Relaxed structures: In0.625Ga0.375As/In0.0625Al0.9375As on In0.125Al0.875As(001)

Each layer is strained to the substrate's lattice, and an alloy is one quasirandom cell.

A superlattice of the two layers (Al22As48Ga7In19), relaxed in r2SCAN:
96
Lattice="8.0865 0 0 0 8.0865 0 0 0 35.392" pbc="T T T"
In 0.012 0 0.767
In 4.031 0 0.779
In 0.015 4.043 0.774
Ga 4.034 4.043 0.771
As 5.961 4.043 2.236
As 2.132 4.043 2.281
As 2.018 0 2.402
As 6.069 0 2.359
In 6.028 2.063 3.901
In 6.028 6.023 3.901
In 2.065 2.061 3.961
In 2.065 6.025 3.961
As 8.06 2.13 5.491
As 8.06 5.956 5.491
As 4.079 2.02 5.608
As 4.079 6.066 5.608
Ga 4.091 0 6.994
In 8.035 0 6.975
Ga 4.078 4.043 6.984
Ga 8.036 4.043 6.975
As 2.012 4.043 8.274
As 2.121 0 8.379
As 6.055 4.043 8.458
As 5.961 0 8.566
In 2.054 2.058 9.922
Ga 6.025 2.055 9.922
In 2.054 6.029 9.922
Ga 6.025 6.031 9.922
As 7.986 2.019 11.352
As 7.986 6.067 11.352
As 4.139 2.121 11.466
As 4.139 5.965 11.466
In 4.083 0 12.971
In 8.04 0 12.969
Ga 4.096 4.043 12.951
In 8.055 4.043 12.961
As 2.14 4.043 14.396
As 2.019 0 14.53
As 5.962 4.043 14.49
As 6.062 0 14.624
In 2.071 2.066 16.086
In 2.071 6.021 16.086
In 6.02 2.066 16.156
In 6.02 6.021 16.156
As 0.022 2.149 17.669
As 0.022 5.938 17.669
As 4.023 2.025 17.81
As 4.023 6.062 17.81
In 0.012 0 19.118
Al 4.036 0 19.179
Al 0.011 4.043 19.174
Al 4.035 4.043 19.187
As 5.985 0 20.638
As 2.019 4.043 20.592
As 6.07 4.043 20.572
As 2.106 0 20.658
Al 2.032 2.034 22.007
Al 6.057 2.034 21.994
Al 2.032 6.052 22.007
Al 6.057 6.052 21.994
As 4.048 2.03 23.4
As 8.085 2.021 23.384
As 4.048 6.057 23.4
As 8.085 6.066 23.384
Al 0 0 24.784
Al 4.046 0 24.785
Al 0 4.043 24.781
Al 4.047 4.043 24.782
As 2.022 0 26.182
As 6.066 0 26.184
As 2.032 4.043 26.164
As 6.058 4.043 26.167
Al 2.035 2.031 27.565
Al 6.053 2.031 27.566
Al 2.035 6.055 27.565
Al 6.053 6.055 27.566
As 0.001 2.105 28.917
As 0.001 5.982 28.917
As 4.045 2.018 28.983
As 4.045 6.068 28.983
In -0.001 0 30.442
Al 4.046 0 30.39
Al -0.001 4.043 30.386
Al 4.045 4.043 30.377
As 2.027 4.043 31.775
As 6.06 4.043 31.782
As 2.148 0 31.907
As 5.94 0 31.915
Al 2.057 2.059 33.225
Al 6.03 2.059 33.235
Al 2.057 6.027 33.225
Al 6.03 6.027 33.235
As 0.006 2.025 34.538
As 0.006 6.062 34.538
As 4.037 2.126 34.662
As 4.037 5.961 34.662
